Relaxed surfaces of Sr2NiPd3 (R-3m)

Miller indices refer to the conventional cell with roughly a = 5.5 Å, c = 12.9 Å. A slab's termination, or an adsorbate's site, needn't be the most stable one. Unless it was free, the lattice is the bulk crystal's, which may come from another functional.

A (10-11) slab (6 Ni, 18 Pd and 12 Sr atoms), relaxed in r2SCAN:
36
Lattice="5.3742 0 0 -0.4139 9.5354 0 0 0 28.9713" pbc="T T F"
Pd 3.828 5.615 7.909
Sr 1.059 4.014 8.105
Sr 3.514 8.622 8.197
Pd 5.162 1.482 9.934
Pd 3.686 3.84 9.946
Ni 2.462 1.485 10.048
Pd 2.242 6.281 9.997
Ni 4.973 6.301 10.037
Pd 0.814 8.68 9.977
Sr 0.952 3.838 11.605
Sr 3.442 8.62 11.65
Pd 3.718 2.256 12.224
Pd 0.824 7.027 12.253
Sr 1.095 0.669 12.795
Sr 3.572 5.428 12.793
Pd 3.72 0.627 14.486
Pd 2.277 3.01 14.477
Ni 4.964 3.005 14.469
Pd 0.826 5.395 14.486
Ni 2.063 7.784 14.503
Pd 4.75 7.78 14.495
Sr 0.971 0.585 16.177
Sr 3.455 5.362 16.178
Pd 0.829 3.763 16.719
Pd 3.309 8.534 16.748
Sr 3.585 2.17 17.322
Sr 0.7 6.952 17.366
Ni 2.053 4.489 18.934
Ni 4.564 9.304 18.923
Pd 0.839 2.11 18.995
Pd 4.785 4.508 18.974
Pd 3.341 6.95 19.026
Pd 1.865 9.308 19.037
Sr 3.513 2.167 20.774
Sr 0.594 6.776 20.866
Pd 3.199 5.175 21.063

A (10-11) slab (3 Ni, 9 Pd and 6 Sr atoms), relaxed in r2SCAN with the first 6 atoms held:
18
Lattice="5.3742 0 0 -2.4802 4.7677 0 0 0 28.3977" pbc="T T F"
Pd 1.654 2.258 12.224
Sr 4.271 0.67 12.797
Pd 1.654 0.627 14.486
Ni 0.414 3.011 14.486
Pd 3.101 3.011 14.486
Sr 4.411 0.584 16.174
Pd 4.002 0.833 7.906
Sr -1.088 3.923 8.022
Pd 0.234 1.498 9.967
Ni 2.872 1.519 10.023
Pd 1.673 3.869 9.967
Sr -0.966 3.849 11.581
Pd -0.823 3.762 16.746
Sr 1.79 2.176 17.31
Ni -2.079 4.524 18.927
Pd -0.84 2.13 19.031
Pd 0.617 4.53 19.031
Sr 1.856 2.136 20.715

A (0001) slab (8 Ni, 24 Pd and 16 Sr atoms), relaxed in r2SCAN:
48
Lattice="5.5773 0 0 0 9.6602 0 0 0 32.6109" pbc="T T F"
Sr 2.789 1.376 7.995
Ni 0 9.629 8.044
Sr 0 6.561 8.117
Pd 0 1.666 9.861
Pd 1.383 4.032 9.872
Pd 4.194 4.032 9.872
Pd 2.789 6.433 9.907
Pd 1.425 8.808 9.917
Pd 4.152 8.808 9.917
Sr 2.789 1.634 11.424
Sr 0 6.413 11.486
Ni 0 3.216 12.006
Ni 2.789 8.051 12.054
Sr 0 0.006 12.51
Sr 2.789 4.826 12.509
Pd 1.396 2.416 14.144
Pd 4.181 2.416 14.144
Pd 2.789 0.005 14.151
Pd 0 4.832 14.169
Pd 1.39 7.242 14.175
Pd 4.188 7.242 14.175
Sr 0 0 15.781
Sr 2.789 4.831 15.787
Ni 2.789 1.613 16.291
Ni 0 6.437 16.32
Sr 0 3.219 16.824
Sr 2.789 8.05 16.83
Pd 1.399 0.808 18.436
Pd 4.178 0.808 18.436
Pd 2.789 3.218 18.442
Pd 1.393 5.634 18.467
Pd 4.185 5.634 18.467
Pd 0 8.045 18.46
Sr 0 3.225 20.102
Sr 2.789 8.044 20.101
Ni 0 0 20.557
Ni 2.789 4.834 20.605
Sr 2.789 1.637 21.125
Sr 0 6.417 21.187
Pd 0 1.618 22.704
Pd 1.405 4.018 22.739
Pd 4.172 4.018 22.739
Pd 1.363 8.903 22.694
Pd 4.214 8.903 22.694
Pd 2.789 6.384 22.75
Sr 2.789 1.489 24.494
Sr 0 6.674 24.615
Ni 2.789 8.082 24.567

A (20-25) slab (12 Ni, 36 Pd and 24 Sr atoms), relaxed in r2SCAN:
72
Lattice="11.1547 0 0 -2.7887 11.7838 0 0 0 25.9819" pbc="T T F"
Sr 0.005 4.999 7.937
Ni 0.001 0.389 8.007
Sr 5.573 5.04 7.957
Pd 0.006 8.085 8.741
Sr 0.045 11.3 8.714
Sr 5.531 11.302 8.715
Pd 1.425 2.341 8.77
Pd 9.73 2.343 8.767
Pd 4.18 2.369 8.79
Pd 6.975 2.373 8.789
Pd 5.571 8.101 8.754
Sr 8.369 9.01 9.279
Sr 2.785 8.862 9.392
Ni 2.787 4.287 9.699
Ni 8.37 4.296 9.684
Pd 5.578 0.489 10.281
Pd 0 0.496 10.419
Pd -1.385 6.327 10.38
Pd 1.375 6.306 10.405
Pd 4.206 6.314 10.427
Pd 6.96 6.333 10.399
Sr -0.002 3.527 11.151
Sr 5.58 3.539 11.155
Ni 0 8.485 11.196
Ni 5.578 8.489 11.205
Sr 2.801 1.623 11.488
Sr 8.354 1.623 11.487
Pd 1.4 10.589 11.925
Pd 4.178 10.59 11.928
Pd -1.386 10.588 11.965
Pd 6.963 10.59 11.97
Pd 2.782 4.702 12.245
Pd 8.372 4.707 12.231
Sr 8.36 7.801 12.632
Sr 2.795 7.779 12.688
Ni 5.58 0.906 12.96
Ni -0.002 0.979 13.022
Sr -0.006 5.89 13.294
Sr 5.583 5.868 13.349
Pd 0.007 8.966 13.737
Pd 5.572 8.962 13.751
Pd 4.174 3.081 14.017
Pd 6.98 3.079 14.012
Pd 1.388 3.079 14.057
Pd 9.766 3.079 14.054
Sr 2.776 0.262 14.494
Sr 8.378 0.262 14.495
Ni 2.789 5.183 14.786
Ni 8.365 5.179 14.776
Sr 2.791 10.142 14.831
Sr 8.363 10.129 14.827
Pd 5.578 1.389 15.563
Pd 4.173 7.342 15.602
Pd 6.983 7.335 15.583
Pd -1.417 7.355 15.555
Pd 1.414 7.362 15.577
Pd -0.001 1.395 15.701
Ni 0.002 9.381 16.283
Ni 5.573 9.373 16.298
Sr 0.004 4.806 16.59
Sr 5.574 4.659 16.703
Pd 2.783 5.584 17.241
Pd 8.372 5.568 17.227
Pd -1.391 11.299 17.192
Pd 1.364 11.327 17.212
Pd 4.213 11.326 17.214
Pd 6.968 11.295 17.193
Sr 2.744 2.369 17.268
Sr 8.412 2.367 17.267
Ni 5.576 1.496 17.975
Sr 8.37 8.628 18.025
Sr 2.784 8.669 18.045

A (01-12) slab (8 Ni, 24 Pd and 16 Sr atoms), relaxed in r2SCAN:
48
Lattice="5.3742 0 0 0 11.1547 0 0 0 30.8684" pbc="T T F"
Pd 0.174 8.366 7.913
Ni 2.88 8.366 8.056
Sr 4.328 5.661 8.349
Sr 4.328 11.071 8.349
Pd 1.599 1.407 9.734
Pd 1.599 4.171 9.734
Pd 1.654 6.91 9.714
Pd 1.654 9.822 9.714
Sr 4.393 2.789 10.561
Sr 4.405 8.366 10.628
Pd 3.146 0.012 11.541
Pd 3.146 5.565 11.541
Ni 0.396 0.004 11.578
Ni 0.396 5.573 11.578
Sr 1.784 2.789 12.54
Sr 1.798 8.366 12.549
Pd 4.544 1.404 13.506
Pd 4.544 4.173 13.506
Pd 4.554 6.965 13.517
Pd 4.554 9.767 13.517
Sr 1.933 0.006 14.447
Sr 1.933 5.572 14.447
Pd 0.616 2.789 15.438
Ni 3.313 2.789 15.44
Pd 0.626 8.366 15.431
Ni 3.303 8.366 15.428
Sr 4.683 5.583 16.421
Sr 4.683 11.149 16.421
Pd 2.062 1.387 17.351
Pd 2.062 4.19 17.351
Pd 2.072 6.981 17.363
Pd 2.072 9.751 17.363
Sr 4.818 2.789 18.319
Sr 4.832 8.366 18.329
Ni 0.845 5.582 19.291
Pd 3.47 5.589 19.328
Pd 3.47 11.143 19.328
Ni 0.845 11.15 19.291
Sr 2.211 2.789 20.24
Sr 2.223 8.366 20.307
Pd 5.017 6.984 21.134
Pd 5.017 9.748 21.134
Pd 4.962 1.333 21.154
Pd 4.962 4.245 21.154
Sr 2.288 0.084 22.52
Sr 2.288 5.493 22.52
Ni 3.736 2.789 22.812
Pd 1.067 2.789 22.955

A (11-23) slab (10 Ni, 30 Pd and 20 Sr atoms), relaxed in r2SCAN:
60
Lattice="9.5444 0 0 2.7931 10.3792 0 0 0 27.1007" pbc="T T F"
Pd 3.853 5.828 7.968
Sr 2.557 3.079 8.357
Sr 8.406 4.444 8.385
Sr 9.756 9.567 8.377
Sr 3.828 8.645 8.706
Pd 9.485 1.432 8.991
Pd 5.436 3.894 9.013
Pd 10.917 6.565 8.958
Pd 6.81 9.188 9.048
Ni 6.067 6.506 9.108
Ni 4.787 1.267 9.189
Pd 8.411 7.158 10.027
Pd 7.058 1.974 10.101
Sr 2.23 0.577 10.924
Sr 3.553 5.661 10.875
Pd 11.411 10.357 11.141
Ni 9.318 2.653 11.228
Pd 9.968 5.196 11.164
Ni 10.709 7.833 11.182
Pd 4.554 2.641 11.296
Pd 5.931 7.833 11.269
Sr 6.839 4.754 11.527
Sr 8.267 9.907 11.554
Pd 2.082 3.292 12.347
Pd 3.49 8.465 12.318
Sr 6.923 1.867 13.295
Sr 8.312 7.039 13.294
Ni 5.817 9.135 13.536
Pd 10.6 9.126 13.537
Pd 3.724 1.352 13.55
Ni 4.425 3.948 13.565
Pd 9.186 3.957 13.563
Pd 5.121 6.541 13.55
Sr 0.526 0.836 13.805
Sr 1.929 6.044 13.807
Pd 6.751 4.618 14.783
Pd 8.16 9.791 14.754
Sr 1.975 3.175 15.547
Sr 3.402 8.329 15.574
Pd 2.895 0.063 15.805
Pd 4.311 5.25 15.832
Ni 7.675 0.05 15.873
Ni 9.077 5.25 15.919
Pd 9.818 7.887 15.936
Pd 8.375 2.726 15.96
Sr 5.219 2.126 16.177
Sr 6.689 7.422 16.226
Pd 0.391 0.73 17
Pd 1.83 5.925 17.073
Ni 2.661 1.437 17.911
Ni 4.175 6.577 17.992
Pd 7.508 1.271 18.109
Pd 3.432 3.895 18.052
Pd 8.869 6.518 18.142
Pd 4.806 9.189 18.088
Sr 6.414 4.438 18.395
Sr 10.03 3.516 18.723
Sr 11.38 8.639 18.716
Sr 7.685 10.004 18.744
Pd 6.389 7.255 19.133
